Relaxed crystal structures

La8BiS7 (Fm-3m), relaxed in r2SCAN:
{"group": "Fm-3m", "cell": {"a": 11.995}, "sites": [["La", "24e", 0.2637, 0, 0], ["La", "8c", 0.25, 0.25, 0.25], ["Bi", "4a", 0, 0, 0], ["S", "4b", 0.5, 0.5, 0.5], ["S", "24d", 0, 0.25, 0.25]]}

La8BiP6S (Fm-3m), relaxed in r2SCAN:
{"group": "Fm-3m", "cell": {"a": 12.238}, "sites": [["La", "24e", 0.2562, 0, 0], ["La", "8c", 0.25, 0.25, 0.25], ["Bi", "4a", 0, 0, 0], ["S", "4b", 0.5, 0.5, 0.5], ["P", "24d", 0, 0.25, 0.25]]}

La8BiP6S (Fm-3m), relaxed in PBEsol:
{"group": "Fm-3m", "cell": {"a": 12.06}, "sites": [["La", "24e", 0.2571, 0, 0], ["La", "8c", 0.25, 0.25, 0.25], ["Bi", "4a", 0, 0, 0], ["S", "4b", 0.5, 0.5, 0.5], ["P", "24d", 0, 0.25, 0.25]]}

La9BiP6S2 (R-3), relaxed in r2SCAN:
{"group": "R-3", "cell": {"a": 7.454, "c": 31.782}, "sites": [["Bi", "3a", 0, 0, 0], ["S", "6c", 0, 0, 0.3333], ["La", "18f", 0.3449, -0.0003, 0.0597], ["P", "18f", 0.6701, 0.0003, 0.1113], ["La", "3b", 0, 0, 0.5], ["La", "6c", 0, 0, 0.1666]]}

La6BiSe7 (R3), relaxed in r2SCAN:
{"group": "R3", "cell": {"a": 12.967, "c": 8.061}, "sites": [["La", "9b", 0.8305, 0.0424, 0.4167], ["La", "9b", 0.1623, 0.4537, 0.5726], ["Bi", "3a", 0, 0, 0.1488], ["Se", "3a", 0, 0, 0.6399], ["Se", "9b", 0.8848, 0.2652, 0.6104], ["Se", "9b", 0.3821, 0.2651, 0.1129]]}

La6BiS7 (R3), relaxed in r2SCAN:
{"group": "R3", "cell": {"a": 12.524, "c": 7.849}, "sites": [["La", "9b", 0.8278, 0.043, 0.418], ["La", "9b", 0.1591, 0.4503, 0.5654], ["Bi", "3a", 0, 0, 0.1463], ["S", "3a", 0, 0, 0.6327], ["S", "9b", 0.8858, 0.265, 0.6066], ["S", "9b", 0.3817, 0.2647, 0.1097]]}

Ca3La6BiP2S6 (R-3), relaxed in r2SCAN:
{"group": "R-3", "cell": {"a": 7.319, "c": 30.935}, "sites": [["Bi", "3a", 0, 0, 0], ["P", "6c", 0, 0, 0.3334], ["La", "18f", 0.3532, 0.0003, 0.0575], ["S", "18f", 0.6703, -0.0004, 0.116], ["Ca", "3b", 0, 0, 0.5], ["Ca", "6c", 0, 0, 0.166]]}

La7BiP3S3 (R3), relaxed in r2SCAN:
{"group": "R3", "cell": {"a": 11.357, "c": 10.566}, "sites": [["Bi", "3a", 0, 0, 0], ["P", "9b", 0.4301, 0.1457, -0.0012], ["S", "9b", 0.5692, 0.8525, 0.9956], ["La", "3a", 0, 0, 0.5035], ["La", "9b", 0.75, 0.7952, 0.1697], ["La", "9b", 0.2474, 0.1971, 0.8223]]}

La7Y2BiP6S2 (R-3), relaxed in r2SCAN:
{"group": "R-3", "cell": {"a": 7.352, "c": 31.325}, "sites": [["Bi", "3a", 0, 0, 0], ["S", "6c", 0, 0, 0.3328], ["La", "18f", 0.3452, -0.0016, 0.0613], ["P", "18f", 0.6784, 0.0088, 0.1143], ["La", "3b", 0, 0, 0.5], ["Y", "6c", 0, 0, 0.1665]]}

La9BiP6S2 (P-3m1), relaxed in r2SCAN:
{"group": "P-3m1", "cell": {"a": 4.297, "c": 31.802}, "sites": [["Bi", "1a", 0, 0, 0], ["La", "2d", "1/3", "2/3", 0.0672], ["P", "2d", "1/3", "2/3", 0.8792], ["La", "2c", 0, 0, 0.1756], ["P", "2d", "1/3", "2/3", 0.2316], ["La", "2d", "1/3", "2/3", 0.7172], ["S", "2c", 0, 0, 0.3381], ["La", "2d", "1/3", "2/3", 0.3938], ["P", "2d", "1/3", "2/3", 0.5554], ["La", "1b", 0, 0, 0.5]]}

La9BiP6S2 (P2/m), relaxed in r2SCAN:
{"group": "P2/m", "cell": {"a": 7.451, "b": 4.305, "c": 31.705, "beta": 90.03}, "sites": [["Bi", "1a", 0, 0, 0], ["Bi", "1e", 0.5, 0.5, 0], ["La", "2m", 0.3312, 0, 0.066], ["La", "2n", 0.8366, 0.5, 0.0655], ["S", "2m", 0.6673, 0, 0.1187], ["P", "2n", 0.166, 0.5, 0.1188], ["La", "2m", 0.0028, 0, 0.1747], ["La", "2n", 0.4968, 0.5, 0.1752], ["P", "2m", 0.336, 0, 0.228], ["P", "2n", 0.8306, 0.5, 0.2279], ["La", "2m", 0.6701, 0, 0.2813], ["La", "2n", 0.1637, 0.5, 0.2818], ["P", "2m", 0.0003, 0, 0.3365], ["S", "2n", 0.4996, 0.5, 0.3366], ["La", "2m", 0.3299, 0, 0.392], ["La", "2n", 0.8357, 0.5, 0.3913], ["P", "2m", 0.6653, 0, 0.4446], ["P", "2n", 0.1676, 0.5, 0.4448], ["La", "1c", 0, 0, 0.5], ["La", "1h", 0.5, 0.5, 0.5]]}
